Relaxed surfaces of RbRaYWO6 (F-43m)

Miller indices refer to the conventional cell with roughly a = 8.4 Å. A slab's termination, or an adsorbate's site, needn't be the most stable one. Unless it was free, the lattice is the bulk crystal's, which may come from another functional.

A (100) slab (18 O, 3 Ra, 3 Rb, 3 W and 3 Y atoms), relaxed in r2SCAN with the first 10 atoms held:
30
Lattice="5.9536 0 0 0 5.9536 0 0 0 26.6144" pbc="T T F"
O 2.977 2.977 12.17
Rb 2.977 0 12.34
Ra 0 2.977 12.34
O 0 0 12.509
W 0 0 14.445
O 1.368 1.368 14.445
O 4.585 1.368 14.445
Y 2.977 2.977 14.445
O 1.368 4.585 14.445
O 4.585 4.585 14.445
O 0 0 7.994
Rb 0 2.977 7.98
Ra 2.977 0 8.154
O 2.977 2.977 8.293
Y 0 0 10.064
W 2.977 2.977 10.144
O 1.617 1.606 10.232
O 4.337 1.606 10.232
O 1.617 4.348 10.232
O 4.337 4.348 10.232
O 0 0 16.531
Ra 2.977 0 16.526
Rb 0 2.977 16.578
O 2.977 2.977 16.709
W 2.977 2.977 18.512
Y 0 0 18.669
O 1.658 1.634 18.764
O 4.295 1.634 18.764
O 1.658 4.32 18.764
O 4.295 4.32 18.764

A (100) slab (36 O, 6 Ra, 6 Rb, 6 W and 6 Y atoms), relaxed in r2SCAN:
60
Lattice="8.4196 0 0 0 8.4196 0 0 0 28.5495" pbc="T T F"
Rb 2.105 6.315 8.016
O 0.215 0.056 8.181
O 3.995 4.153 8.181
Ra 2.105 2.105 8.273
O 2.117 0.019 9.968
O 0.056 1.987 10.036
O 4.153 2.223 10.036
O 2.092 4.191 9.968
W 4.26 4.231 9.964
W 8.369 8.398 9.964
O 6.524 0.034 10.071
O 6.105 4.176 10.071
O 4.122 6.138 10.058
O 0.088 6.491 10.058
Y 8.352 4.232 10.219
Y 4.277 8.397 10.219
O 0.105 0.018 11.977
O 4.105 4.191 11.977
Ra 2.105 6.315 12.118
Rb 2.105 2.105 12.156
Ra 6.315 2.105 12.154
Rb 6.315 6.315 12.16
O 8.364 4.221 12.337
O 4.265 8.408 12.337
Y 0.032 0 14.275
O 2.325 0 14.275
W 4.233 0 14.275
O 6.17 0 14.275
O 4.236 1.922 14.27
O 8.394 2.288 14.27
O 1.885 4.21 14.275
Y 4.178 4.21 14.275
O 6.46 4.21 14.275
W 8.397 4.21 14.275
O 8.394 6.132 14.28
O 4.236 6.498 14.28
O 4.265 0.011 16.213
O 8.364 4.198 16.213
Ra 2.105 2.105 16.432
Rb 6.315 2.105 16.39
Rb 2.105 6.315 16.394
Ra 6.315 6.315 16.395
O 4.105 4.228 16.572
O 0.105 8.401 16.572
Y 4.277 0.023 18.331
Y 8.352 4.187 18.331
O 0.088 1.928 18.492
O 4.122 2.282 18.492
O 6.105 4.244 18.478
O 4.153 6.197 18.513
O 0.056 6.433 18.513
O 6.524 8.386 18.478
W 8.369 0.021 18.586
O 2.092 4.228 18.581
W 4.26 4.189 18.586
O 2.117 8.401 18.581
Ra 2.105 6.315 20.277
O 3.995 4.266 20.369
O 0.215 8.363 20.369
Rb 2.105 2.105 20.533

A (110) slab (24 O, 4 Ra, 4 Rb, 4 W and 4 Y atoms), relaxed in r2SCAN:
40
Lattice="5.9536 0 0 0 8.4196 0 0 0 27.587" pbc="T T F"
O 1.589 8.386 8.059
O 4.365 8.386 8.059
Rb 0 1.991 9.147
W 2.977 0.064 9.167
O 2.977 1.997 9.334
O 2.977 6.387 9.27
Ra 0 6.6 9.281
Y 2.977 4.254 9.569
O 1.337 4.197 10.842
O 4.617 4.197 10.842
O 1.593 8.399 10.757
O 4.361 8.399 10.757
Ra 2.977 2.007 12.261
O 0 2.283 12.275
W 0 4.205 12.326
O 0 6.118 12.277
Rb 2.977 6.363 12.285
Y 0 8.416 12.25
O 1.384 4.201 13.599
O 4.57 4.201 13.599
O 1.593 8.411 13.988
O 4.361 8.411 13.988
O 2.977 1.908 15.31
Rb 0 2.153 15.302
Y 2.977 4.206 15.337
Ra 0 6.216 15.326
O 2.977 6.492 15.313
W 2.977 8.415 15.261
O 1.64 8.406 16.745
O 4.314 8.406 16.745
O 1.384 4.189 16.83
O 4.569 4.189 16.83
Y 0 0.045 18.018
O 0 2.177 18.317
Ra 2.977 2.39 18.306
O 0 6.207 18.253
W 0 4.273 18.42
Rb 2.977 6.201 18.44
O 1.388 4.176 19.528
O 4.566 4.176 19.528

A (311) slab (30 O, 5 Ra, 5 Rb, 5 W and 5 Y atoms), relaxed in r2SCAN with the first 16 atoms held:
50
Lattice="5.9536 0 0 -2.9768 9.8729 0 0 0 28.6131" pbc="T T F"
Y 2.977 0.898 12.351
O 2.977 7.253 12.832
O 1.368 2.352 13.037
O 4.585 2.352 13.037
Ra 0 7.18 12.986
W 0 3.59 13.621
O -1.368 4.828 14.204
O 1.368 4.828 14.204
Rb 0 0 14.255
O 0 9.8 14.409
Y 2.977 6.283 14.89
O 0 2.765 15.371
Ra 2.977 2.693 15.525
O -1.368 7.738 15.576
O 1.368 7.738 15.576
W 0 8.975 16.159
O 2.976 2.024 7.295
W 2.976 3.014 8.712
O 1.48 3.986 8.853
O 4.473 3.986 8.853
Rb 0 9.004 8.975
O 2.975 8.993 9.422
Y 0 5.448 9.935
O 2.977 1.881 10.13
O -1.569 6.852 10.457
O 1.568 6.852 10.459
Ra 0 1.637 10.587
W 2.977 8.075 11.006
O -1.588 9.359 11.619
O 1.587 9.359 11.62
O -0.001 4.369 11.721
Rb 2.976 4.584 11.859
O 1.613 0.331 16.716
O 4.328 0.336 16.661
Rb 0.005 5.374 16.793
O 2.966 5.292 16.864
Y -0.049 1.743 17.468
O 0.045 8.14 17.894
O 4.261 3.185 17.955
O 1.5 3.308 18.089
Ra 3.066 8.221 18.37
W 2.952 4.406 18.72
O -1.437 5.476 19.238
O 1.817 5.802 19.343
O -0.152 1.023 19.412
Rb 2.846 0.801 19.569
Y -0.078 6.986 19.794
O 2.973 3.526 20.327
Ra -0.099 3.264 20.493
O -1.257 8.359 20.558

A (210) slab (36 O, 6 Ra, 6 Rb, 6 W and 6 Y atoms), relaxed in r2SCAN with the first 29 atoms held:
60
Lattice="8.4196 0 0 -4.2098 9.4134 0 0 0 27.9296" pbc="T T F"
Y 0 1.883 11.573
O 2.275 1.883 11.573
W 4.21 1.883 11.573
O 6.145 1.883 11.573
O 0 6.513 11.725
O 4.21 3.613 12.439
Rb -2.105 8.472 12.515
Ra 2.105 8.472 12.515
O 0 3.917 12.591
O 4.21 1.017 13.304
O -1.935 5.648 13.456
W 0 5.648 13.456
O 1.935 5.648 13.456
Y 4.21 5.648 13.456
O 0 0.865 13.608
O 0 7.379 14.322
Ra 2.105 2.824 14.398
Rb 6.315 2.824 14.398
O 4.21 7.683 14.473
O 0 4.783 15.187
W 0 0 15.339
O 1.935 0 15.339
Y 4.21 0 15.339
O 6.485 0 15.339
O 4.21 4.631 15.491
O 0 1.731 16.204
Ra -2.105 6.589 16.28
Rb 2.105 6.589 16.28
O 4.21 2.035 16.356
O 4.255 8.571 8.117
Rb 6.408 1.022 8.731
Ra 1.841 1.041 8.881
O 4.283 5.868 8.915
O 0.031 2.752 9.608
O -2.138 7.54 9.632
W 4.147 7.524 9.584
O 2.209 7.563 9.689
O 4.209 2.593 9.865
Y -0.037 7.595 9.908
Rb 2.177 4.644 10.435
Ra 6.137 4.629 10.463
O 4.219 0.081 10.72
O 4.261 9.25 10.68
O 4.221 6.66 11.481
Y -0.013 3.847 17.077
O 2.254 3.721 17.206
O 6.221 3.75 17.205
O 4.205 8.591 17.169
W 4.165 3.745 17.276
O 0.002 8.639 17.551
O 4.237 5.539 18.014
Ra 6.183 1.031 18.084
Rb 2.174 1.018 18.274
O 0.041 5.696 18.417
O 4.3 2.852 18.839
Y 4.16 7.355 18.919
O -1.955 7.575 18.937
W -0.01 7.41 19.048
O 1.962 7.73 19.027
O -0.037 7.703 20.75
